Relaxed structures: amorphous Fe39Co25P20B16

A learned potential made each cell by melting and quenching, and DFT then relaxed it at 0 K.

A cell of the glass, with its volume free (B16Co24Fe38P20), relaxed in r2SCAN:
98
Lattice="10.1111 0 0 0 10.1111 0 0 0 10.1111" pbc="T T T"
B 4.266 7.512 0.116
Fe 6.801 10.102 0.1
Fe 9.418 5.09 0.238
P 7.003 2.423 0.359
P 7.548 7.743 0.616
B 3.845 1.437 0.806
Fe 3.752 3.502 0.824
P 9.18 0.222 0.93
P 0.867 6.597 0.916
P 7.351 4.804 1.016
Fe 5.018 5.598 1.282
Fe 9.697 2.475 1.441
P 1.927 9.415 1.383
Fe 1.872 1.696 1.527
Co 5.584 8.097 1.579
Co 5.58 1.462 1.749
Fe 1.712 4.784 1.805
Fe 3.111 7.351 1.995
Fe 8.928 6.783 2.122
Co 7.911 9.209 2.287
Fe 3.676 0.049 2.457
B 3.813 2.102 2.542
Co 7.397 3.059 2.5
Fe 9.537 4.501 2.662
B 1.034 3.091 2.858
B 2.803 3.45 2.879
Co 4.925 3.754 2.911
P 8.427 1.207 2.953
Co 6.856 5.479 3.031
P 5.897 9.778 3.037
B 5.163 6.687 3.073
P 9.626 8.493 3.394
Fe 3.429 5.473 3.474
Fe 1.076 6.666 3.496
Co 1.56 9.268 3.502
Co 2.253 1.785 3.982
Fe 4.233 8.345 3.972
Fe 6.903 7.647 4.137
Co 9.811 2.388 4.162
B 8.339 3.855 4.276
Fe 4.768 1.312 4.355
B 3.068 0.017 4.482
P 6.355 3.839 4.484
Co 1.491 4.304 4.501
P 9.445 5.478 4.617
Fe 8.846 10.103 4.814
Fe 7.336 1.911 4.888
Fe 5.277 5.842 5.001
Fe 9.047 7.501 5.315
P 1.215 8.088 5.335
Fe 6.213 9.699 5.318
P 3.691 4.322 5.66
Co 7.559 5.245 5.729
Fe 2.818 6.489 5.746
P 1.313 2.565 5.824
Fe 1.405 0.277 5.885
B 9.647 1.485 6.026
P 4.745 7.823 6.028
Fe 9.461 3.728 6.291
Co 3.829 9.779 6.273
Co 0.553 6.027 6.355
P 7.846 8.93 6.533
P 5.447 1.3 6.602
Co 3.405 2.254 6.586
Co 5.802 3.49 6.605
Fe 6.583 7.108 6.934
Fe 7.787 1.585 7.112
Co 2.046 4.359 7.233
Fe 1.658 8.31 7.42
Fe 9.598 9.976 7.433
Co 4.483 5.499 7.458
B 6.542 5.16 7.604
Co 8.632 5.992 7.796
B 2.559 6.452 7.8
Fe 0.405 2.258 7.865
Co 5.931 9.659 7.865
B 10.093 4.52 8.224
Fe 4.085 7.89 8.166
P 2.868 9.987 8.194
Fe 7.98 3.753 8.332
B 7.792 0.063 8.47
P 3.642 3.579 8.548
Co 7.877 8.243 8.684
Co 0.893 6.223 8.773
P 10.037 8.147 8.783
Fe 5.14 1.782 9.153
Co 2.661 1.723 9.276
Fe 5.708 4.142 9.348
Fe 6.057 6.506 9.319
Fe 8.738 1.519 9.422
B 9.673 3.282 9.539
B 5.667 8.496 9.541
Co 3.338 5.735 9.636
Fe 0.854 10.083 9.598
Fe 1.532 3.944 9.669
B 0.735 2.01 9.891
Co 2.202 7.98 9.917
Fe 4.136 9.734 10.069

A cell of the glass, with its volume free (B16Co26Fe40P20), relaxed in r2SCAN:
102
Lattice="10.2098 0 0 0 10.2098 0 0 0 10.2098" pbc="T T T"
Fe 5.74 2.545 0.246
Co 8.297 3.346 0.358
Fe 4.464 4.717 0.477
Fe 3.093 2.158 0.566
Fe 7.846 0.957 0.723
Fe 8.888 5.936 0.715
P 0.12 7.857 1.036
B 10.001 4.15 1.108
Co 2.36 7.75 1.23
P 4.646 9.297 1.227
Fe 1.83 4.287 1.294
P 7.081 7.215 1.278
P 1.368 0.832 1.418
B 3.079 5.929 1.377
Fe 6.651 4.894 1.588
Fe 4.85 7.094 1.576
Co 9.619 9.92 1.764
P 4.404 3.124 2.003
Co 6.837 9.276 2.015
Co 5.349 1.075 2.052
B 8.618 4.234 2.194
Fe 9.842 2.296 2.26
Co 3.11 10.185 2.554
Co 7.255 2.763 2.695
Fe 8.767 7.529 2.665
B 8.229 0.964 2.803
Co 4.388 5.087 2.965
Fe 0.192 4.481 3.133
Fe 2.057 5.99 3.219
Fe 2.458 2.911 3.326
P 2.971 8.098 3.306
Fe 6.374 6.591 3.415
Co 0.82 8.339 3.414
Co 0.981 0.702 3.641
B 6.286 4.321 3.699
B 4.403 0.821 3.784
Fe 4.929 8.944 3.928
Fe 9.028 9.669 3.984
Fe 6.588 0.749 4.059
Co 4.902 2.814 4.071
P 7.105 8.634 4.081
Co 8.136 5.095 4.172
P 10.124 6.413 4.238
Co 8.894 1.72 4.635
B 2.872 1.144 4.661
P 0.664 2.789 4.67
P 3.48 4.545 4.801
Co 3.698 6.869 5.001
B 0.533 9.496 5.139
B 5.593 7.408 5.24
Co 8.57 7.544 5.238
Fe 2.59 9.273 5.243
Fe 1.372 4.925 5.386
Fe 5.645 5.278 5.357
Co 6.911 2.98 5.475
Fe 4.805 0.726 5.712
P 8.901 3.718 5.715
Fe 0.934 1.088 6.025
Co 2.906 2.747 5.972
B 7.092 6.588 6.022
B 4.472 8.61 6.021
Fe 0.764 7.61 6.068
Fe 6.593 9.085 6.216
P 7.305 0.959 6.263
Co 9.186 9.749 6.403
B 2.857 0.758 6.484
Fe 9.416 5.662 6.7
Fe 3.557 5.185 6.937
P 5.811 3.981 7.078
Fe 0.693 3.33 7.244
Fe 5.451 7.16 7.246
Co 2.984 7.573 7.286
B 4.06 1.72 7.371
P 1.36 5.864 7.502
Co 8.065 7.603 7.645
Fe 1.356 9.482 7.551
Co 4.042 9.802 7.736
Co 6.042 1.936 7.805
P 10.029 1.199 7.949
Fe 8.517 3.323 7.986
B 9.459 8.951 8.225
Fe 2.222 1.569 8.329
Fe 7.948 0.255 8.414
Fe 4.1 3.456 8.516
P 6.366 8.694 8.615
P 8.372 5.66 8.705
P 4.615 5.852 8.792
Co 0.096 7.294 8.971
B 4.312 1.388 9.121
Fe 6.574 4.25 9.121
B 7.341 2.094 9.302
P 2.077 3.608 9.346
Fe 0.116 4.703 9.296
P 2.144 8.186 9.267
Fe 2.525 5.892 9.458
Fe 6.537 6.604 9.522
Co 4.349 8.018 9.504
Co 5.715 0.124 9.83
Fe 0.366 9.89 9.77
Fe 0.284 2.258 10.053
Co 8.277 8.655 10.061
Fe 2.969 10.131 10.071

A cell of the glass, with its volume free (B16Co24Fe38P20), relaxed in r2SCAN:
98
Lattice="10.1075 0 0 0 10.1075 0 0 0 10.1075" pbc="T T T"
P 7.934 4.74 -0.001
B 9.254 1.919 0.116
Fe 5.994 6.882 0.112
Co 8.896 8.82 0.053
P 3.115 0.097 0.216
Fe 2.604 4.171 0.349
P 0.154 7.056 0.34
Co 0.035 3.691 0.413
Fe 5.327 4.405 0.447
Co 1.228 9.012 0.411
Fe 1.361 1.503 0.599
Co 5.187 9.508 0.865
B 7.082 8.607 0.986
Fe 7.685 0.604 1.058
Fe 2.203 6.637 1.138
Fe 8.233 6.787 1.312
P 9.902 10.005 1.713
Fe 5.589 1.482 1.934
P 3.997 3.074 1.961
Co 9.53 1.981 2.105
Fe 8.298 4.325 2.108
Fe 3.337 8.472 2.089
Fe 4.28 5.983 2.157
Co 3.301 0.959 2.311
P 6.576 5.721 2.309
Fe 1.819 3.109 2.384
Fe 0.355 5.779 2.383
B 6.47 9.689 2.459
P 7.452 2.373 2.61
B 2.328 5.126 2.563
Co 6.014 7.77 2.584
B 10.08 3.755 2.783
Fe 0.831 8.222 2.838
Co 8.312 8.936 2.77
Co 5.827 3.848 2.859
B 4.411 7.555 3.715
B 9.253 4.865 3.818
Fe 8.247 6.657 3.794
Fe 4.793 9.668 3.84
B 0.483 2.429 3.91
Co 3.644 4.313 3.862
Co 2.489 6.645 3.93
P 2.419 9.693 3.931
Fe 0.202 0.388 4.006
Fe 7.026 0.711 4.139
Co 8.619 2.972 4.393
Co 5.696 5.915 4.436
Fe 2.402 1.839 4.534
Fe 4.838 2.202 4.459
Fe 1.217 4.375 4.521
P 0.265 6.714 4.599
P 6.642 3.894 4.92
Fe 6.549 8.181 4.95
P 8.65 9.297 4.904
B 3.211 3.434 5.547
Fe 1.295 8.593 5.542
B 7.359 5.996 5.578
P 3.406 5.608 5.68
Co 4.206 7.686 5.674
Fe 9.26 5.059 5.756
P 5.568 0.57 5.924
Fe 0.382 2.663 6.038
Fe 3.472 9.915 6.062
Fe 5.043 4.316 6.375
Fe 8.822 7.578 6.355
Co 1.381 6.256 6.459
Co 7.476 10.009 6.629
Fe 9.908 0.032 6.697
P 8.464 2.007 6.656
Fe 4.056 2.072 6.804
P 1.937 1.365 6.866
Fe 6.327 6.923 7.114
B 0.605 4.501 7.181
B 7.974 5.657 7.17
Co 2.611 4.199 7.317
P 2.388 7.925 7.498
B 9.683 5.979 7.563
Fe 6.413 2.296 7.658
Co 3.915 6.365 7.755
P 4.91 8.448 7.766
Fe 8.914 3.92 8.123
B 8.53 8.974 8.129
Co 0.243 7.946 8.21
Co 1.895 9.874 8.281
Fe 6.465 4.773 8.399
Fe 0.303 1.852 8.523
P 4.48 3.62 8.474
Co 4.448 0.273 8.579
Fe 8.276 0.903 8.757
B 1.178 3.682 8.788
Fe 2.747 2.189 8.88
Co 1.108 5.679 8.926
Fe 8.204 6.754 8.919
B 10.085 9.884 8.906
Co 6.685 9.033 9.003
Co 3.482 8.176 9.49
P 6.13 1.137 9.661
P 3.832 6.062 9.886

A cell of the glass, with its volume free (B16Co26Fe40P20), relaxed in r2SCAN:
102
Lattice="10.2371 0 0 0 10.2371 0 0 0 10.2371" pbc="T T T"
P 9.565 1.238 0.035
B 0.818 4.986 0.009
Co 7.019 8.554 0.034
B 5.704 10.034 0.148
Fe 8.962 4.192 0.248
Fe 3.888 6.142 0.262
Fe 6.393 4.67 0.423
P 4.208 3.952 0.56
P 5.888 6.963 0.911
P 1.849 8.931 1.039
P 7.307 2.571 1.082
Fe 8.096 6.391 1.389
Fe 1.792 6.669 1.372
P 9.034 8.329 1.36
Co 3.501 2.08 1.495
Co 5.753 1.122 1.568
Fe 2.202 4.281 1.651
Fe 8.085 0.083 1.783
P 1.414 2.031 1.823
B 6.076 9.35 1.778
Fe 3.796 9.919 1.775
Co 9.5 2.45 1.868
Co 0.006 5.168 2.035
Fe 0.35 10.197 2.36
Fe 5.395 3.521 2.537
Co 4.727 7.921 2.496
Fe 7.913 4.214 2.566
Fe 5.981 5.835 2.91
Co 3.549 5.795 2.98
B 4.47 1.485 3.131
Co 7.3 8.226 3.071
Fe 2.128 8.37 3.229
Fe 7.278 1.908 3.342
Fe 9.936 7.539 3.31
Co 0.978 3.201 3.64
Fe 2.368 0.795 3.675
P 8.077 6.218 3.728
Fe 5.878 10.182 3.778
Fe 3.386 3.179 3.949
Fe 1.504 5.788 4.011
P 9.178 2.644 4.147
Fe 8.703 10.116 4.123
Co 9.562 4.856 4.34
B 4.765 6.927 4.28
P 3.952 9.027 4.289
B 0.571 9.358 4.272
P 5.563 2.47 4.634
Fe 7.183 4.14 4.906
Fe 4.688 4.925 5.012
B 1.117 7.792 4.991
Fe 0.373 1.062 5.098
B 1.95 2.423 5.211
Co 6.518 6.786 5.183
P 7.245 8.796 5.34
Co 3.148 7.189 5.471
Fe 4.11 1.037 5.559
Fe 2.152 9.524 5.752
Co 1.19 4.304 6.014
Fe 9.721 8.829 6.034
Co 6.741 0.725 6.109
Co 9.285 3.291 6.249
Co 5.103 8.965 6.189
P 9.578 5.595 6.28
P 8.919 1.029 6.478
B 1.907 1.257 6.504
P 3.035 5.209 6.558
B 7.592 2.531 6.744
Fe 5.701 3.142 6.699
Co 3.153 2.924 6.791
P 6.119 5.47 6.844
Fe 1.075 6.871 6.97
Fe 8.356 7.098 7.397
P 3.267 8.476 7.428
Co 0.473 0.34 7.685
B 4.673 1.808 7.734
B 0.449 3.067 7.723
Fe 3.117 0.392 7.968
B 6.812 1.68 8.046
P 6.347 8.383 7.962
Fe 8.187 9.75 7.977
B 1.728 2.002 8.195
Fe 7.381 4.142 8.158
Co 3.38 6.54 8.215
Co 9.854 4.804 8.314
P 10.093 8.419 8.257
Co 5.563 0.128 8.411
Fe 8.915 2.278 8.445
Fe 2.021 4.411 8.518
Fe 4.651 4.475 8.478
Fe 6.071 6.474 8.879
Co 1.832 8.2 9.208
Fe 3.337 2.47 9.297
P 8.131 5.954 9.392
B 1.864 6.228 9.497
Fe 5.687 2.54 9.582
Co 7.426 0.878 9.86
Co 0.76 2.891 9.897
Co 10.046 6.825 9.919
Fe 4.134 8.673 9.856
Fe 2.005 0.65 10.132
B 4.239 0.755 10.112
Co 10.098 9.45 10.15
